Relaxed structures: Fm-3m CaO(100) on Pm-3m Ca3PN(100)

4 cells of CaO(100) on 2 of Ca3PN(100), with [001] along [001]; the film is strained by −2.0% and −2.0% in the plane and +1.2% along its normal. The learned potential PET-MAD placed the film on the substrate, for up to three pairs of terminations. DFT then relaxed up to 6 Å on each side of the interface, with the rest of the substrate held and the rest of the film rigid, and the same atoms of each slab alone.

The interface (62 Ca, 10 N, 32 O and 10 P atoms), relaxed in r2SCAN+rVV10:
114
Lattice="0 4.6974 0 -9.3948 0 0 0 0 56" pbc="T T F"
Ca -3.041 4.697 6.739
N -2.438 2.343 6.832
Ca -0.342 2.348 7.202
P -9.216 0.001 9.009
Ca -6.713 2.347 9.023
Ca -3.012 2.346 9.029
P -4.734 4.694 9.311
Ca -0.01 2.345 11.117
N -7.024 2.346 11.287
N -2.355 2.347 11.332
Ca -7.08 4.695 11.313
Ca -2.278 4.695 11.294
Ca -4.696 2.343 11.597
P -4.697 0 13.668
P 0 0 13.668
Ca -7.046 2.349 13.668
Ca -2.349 2.349 13.668
Ca -7.046 0 16.017
Ca -2.349 0 16.017
N -7.046 2.349 16.017
Ca -4.697 2.349 16.017
N -2.349 2.349 16.017
Ca 0 2.349 16.017
P -4.697 0 18.366
P 0 0 18.366
Ca -7.046 2.349 18.366
Ca -2.349 2.349 18.366
Ca -7.046 0 20.714
Ca -2.349 0 20.714
N -7.046 2.349 20.714
Ca -4.697 2.349 20.714
N -2.349 2.349 20.714
Ca 0 2.349 20.714
P -4.697 0 23.063
P 0 0 23.063
Ca -7.046 2.349 23.063
Ca -2.349 2.349 23.063
Ca -0.013 2.349 25.154
Ca -7.023 0.001 25.389
Ca -2.381 0 25.44
N -7.05 2.349 25.404
N -2.338 2.349 25.468
Ca -4.713 2.349 25.674
P -0.027 0.001 27.411
Ca -2.002 2.349 27.727
Ca -7.672 2.35 27.686
P -4.507 0.002 27.861
Ca -4.927 2.352 29.694
Ca -7.481 0.002 29.828
N -7.062 2.351 29.859
Ca -7.327 2.352 32.166
O -4.822 2.353 32.169
O -7.314 0.003 32.252
Ca -4.893 0.004 32.358
Ca -0.291 0.004 32.406
Ca -2.525 2.353 32.417
O -2.59 0.004 32.457
O -0.267 2.353 32.478
Ca -7.286 0.004 34.707
O -4.943 0.004 34.696
Ca -4.946 2.353 34.733
Ca -2.581 0.004 34.782
O -0.229 0.004 34.757
O -7.249 2.353 34.757
O -2.599 2.353 34.769
Ca -0.204 2.353 34.77
O -7.279 0.004 37.161
Ca -4.93 0.004 37.161
O -2.581 0.004 37.161
Ca -0.233 0.004 37.161
Ca -7.279 2.353 37.161
O -4.93 2.353 37.161
Ca -2.581 2.353 37.161
O -0.233 2.353 37.161
Ca -7.279 0.004 39.588
O -4.93 0.004 39.588
Ca -2.581 0.004 39.588
O -0.233 0.004 39.588
O -7.279 2.353 39.588
Ca -4.93 2.353 39.588
O -2.581 2.353 39.588
Ca -0.233 2.353 39.588
O -7.279 0.004 42.014
Ca -4.93 0.004 42.014
O -2.581 0.004 42.014
Ca -0.233 0.004 42.014
Ca -7.279 2.353 42.014
O -4.93 2.353 42.014
Ca -2.581 2.353 42.014
O -0.233 2.353 42.014
Ca -7.279 0.004 44.44
O -4.93 0.004 44.44
Ca -2.581 0.004 44.44
O -0.233 0.004 44.44
O -7.279 2.353 44.44
Ca -4.93 2.353 44.44
O -2.581 2.353 44.44
Ca -0.233 2.353 44.44
O -7.279 0.004 46.839
O -2.582 0.004 46.839
O -4.93 2.353 46.839
O -0.233 2.353 46.839
Ca -4.929 0.003 46.853
Ca -0.232 0.003 46.853
Ca -7.278 2.352 46.853
Ca -2.581 2.352 46.853
Ca -7.278 0.002 49.249
O -4.93 0.001 49.211
Ca -2.58 0.002 49.249
O -0.233 0.001 49.211
O -7.279 2.35 49.211
Ca -4.929 2.35 49.249
O -2.581 2.35 49.211
Ca -0.232 2.35 49.249

The strained slab of Fm-3m CaO(100) alone (32 Ca and 32 O atoms), relaxed in r2SCAN+rVV10:
64
Lattice="0 4.6974 0 -9.3948 0 0 0 0 30.24" pbc="T T F"
O -7.291 0.007 6.706
Ca -4.942 0.007 6.681
O -2.594 0.007 6.706
Ca -0.245 0.007 6.681
Ca -7.291 2.356 6.681
O -4.942 2.356 6.706
Ca -2.593 2.356 6.681
O -0.245 2.356 6.706
Ca -7.291 0.007 9.071
O -4.942 0.007 9.06
Ca -2.594 0.007 9.071
O -0.245 0.007 9.06
O -7.291 2.356 9.06
Ca -4.942 2.356 9.071
O -2.594 2.356 9.06
Ca -0.245 2.356 9.071
O -7.291 0.008 11.481
Ca -4.942 0.008 11.481
O -2.594 0.008 11.481
Ca -0.245 0.008 11.481
Ca -7.291 2.357 11.481
O -4.942 2.357 11.481
Ca -2.594 2.357 11.481
O -0.245 2.357 11.481
Ca -7.291 0.008 13.907
O -4.942 0.008 13.907
Ca -2.594 0.008 13.907
O -0.245 0.008 13.907
O -7.291 2.357 13.907
Ca -4.942 2.357 13.907
O -2.594 2.357 13.907
Ca -0.245 2.357 13.907
O -7.291 0.008 16.333
Ca -4.942 0.008 16.333
O -2.594 0.008 16.333
Ca -0.245 0.008 16.333
Ca -7.291 2.357 16.333
O -4.942 2.357 16.333
Ca -2.594 2.357 16.333
O -0.245 2.357 16.333
Ca -7.291 0.008 18.759
O -4.942 0.008 18.759
Ca -2.594 0.008 18.759
O -0.245 0.008 18.759
O -7.291 2.357 18.759
Ca -4.942 2.357 18.759
O -2.594 2.357 18.759
Ca -0.245 2.357 18.759
O -7.291 0.008 21.159
Ca -4.942 0.007 21.172
O -2.594 0.008 21.159
Ca -0.244 0.007 21.172
Ca -7.29 2.356 21.172
O -4.943 2.356 21.159
Ca -2.593 2.356 21.172
O -0.245 2.356 21.159
O -4.943 0.005 23.531
O -0.245 0.005 23.531
O -7.291 2.354 23.531
O -2.594 2.354 23.531
Ca -7.29 0.005 23.569
Ca -2.593 0.005 23.569
Ca -4.941 2.354 23.569
Ca -0.244 2.354 23.569

The interface (62 Ca, 10 N, 32 O and 10 P atoms), relaxed in r2SCAN+rVV10:
114
Lattice="0 4.6974 0 -9.3948 0 0 0 0 56" pbc="T T F"
Ca -1.992 2.349 6.526
P -0.387 4.691 6.89
Ca -7.16 4.694 8.169
Ca -9.29 2.343 8.646
N -6.971 2.348 8.816
N -2.506 2.345 8.78
Ca -2.227 4.695 9.047
Ca -4.748 2.348 9.378
Ca -7.264 2.348 11.124
Ca -2.212 2.346 11.222
P -4.595 0.002 11.3
P -0.056 0.003 11.328
Ca -7.046 0 13.526
Ca -2.349 0 13.526
N -7.046 2.349 13.526
Ca -4.697 2.349 13.526
N -2.349 2.349 13.526
Ca 0 2.349 13.526
P -4.697 0 15.875
P 0 0 15.875
Ca -7.046 2.349 15.875
Ca -2.349 2.349 15.875
Ca -7.046 0 18.224
Ca -2.349 0 18.224
N -7.046 2.349 18.224
Ca -4.697 2.349 18.224
N -2.349 2.349 18.224
Ca 0 2.349 18.224
P -4.697 0 20.572
P 0 0 20.572
Ca -7.046 2.349 20.572
Ca -2.349 2.349 20.572
Ca -7.046 0 22.921
Ca -2.349 0 22.921
N -7.046 2.349 22.921
Ca -4.697 2.349 22.921
N -2.349 2.349 22.921
Ca 0 2.349 22.921
P -9.296 0.005 25.202
P -4.731 0.002 25.18
Ca -6.904 2.35 25.231
Ca -2.552 2.345 25.293
Ca -0.033 2.355 27.123
Ca -6.895 0.005 27.427
N -2.282 2.352 27.582
N -7.176 2.354 27.678
Ca -4.607 2.355 27.842
Ca -2.498 0.004 28.038
P -5.013 0.007 29.594
Ca -6.672 2.359 30.021
O -6.541 2.372 32.33
Ca -4.077 2.377 32.449
Ca -6.407 0.024 32.547
O -8.816 0.027 32.59
Ca -1.815 0.028 32.596
O -1.787 2.376 32.639
Ca -8.898 2.376 32.661
O -4.098 0.028 32.79
Ca -8.826 0.028 34.986
O -6.492 0.027 34.952
Ca -4.126 0.028 35.008
O -1.758 0.028 34.991
O -8.815 2.376 34.965
Ca -6.458 2.375 34.981
O -4.157 2.377 34.99
Ca -1.818 2.377 34.996
O -8.829 0.027 37.4
Ca -6.48 0.027 37.4
O -4.131 0.027 37.4
Ca -1.783 0.027 37.4
Ca -8.829 2.376 37.4
O -6.48 2.376 37.4
Ca -4.131 2.376 37.4
O -1.783 2.376 37.4
Ca -8.829 0.027 39.826
O -6.48 0.027 39.826
Ca -4.131 0.027 39.826
O -1.783 0.027 39.826
O -8.829 2.376 39.826
Ca -6.48 2.376 39.826
O -4.131 2.376 39.826
Ca -1.783 2.376 39.826
O -8.829 0.027 42.252
Ca -6.48 0.027 42.252
O -4.131 0.027 42.252
Ca -1.783 0.027 42.252
Ca -8.829 2.376 42.252
O -6.48 2.376 42.252
Ca -4.131 2.376 42.252
O -1.783 2.376 42.252
Ca -8.829 0.027 44.679
O -6.48 0.027 44.679
Ca -4.131 0.027 44.679
O -1.783 0.027 44.679
O -8.829 2.376 44.679
Ca -6.48 2.376 44.679
O -4.131 2.376 44.679
Ca -1.783 2.376 44.679
O -8.829 0.027 47.078
Ca -6.479 0.027 47.092
O -4.132 0.027 47.078
Ca -1.782 0.027 47.092
Ca -8.828 2.375 47.092
O -6.48 2.376 47.078
Ca -4.131 2.375 47.092
O -1.783 2.376 47.078
Ca -8.828 0.025 49.488
O -6.48 0.025 49.45
Ca -4.13 0.025 49.488
O -1.783 0.025 49.45
O -8.829 2.373 49.45
Ca -6.479 2.374 49.488
O -4.132 2.373 49.45
Ca -1.782 2.374 49.488
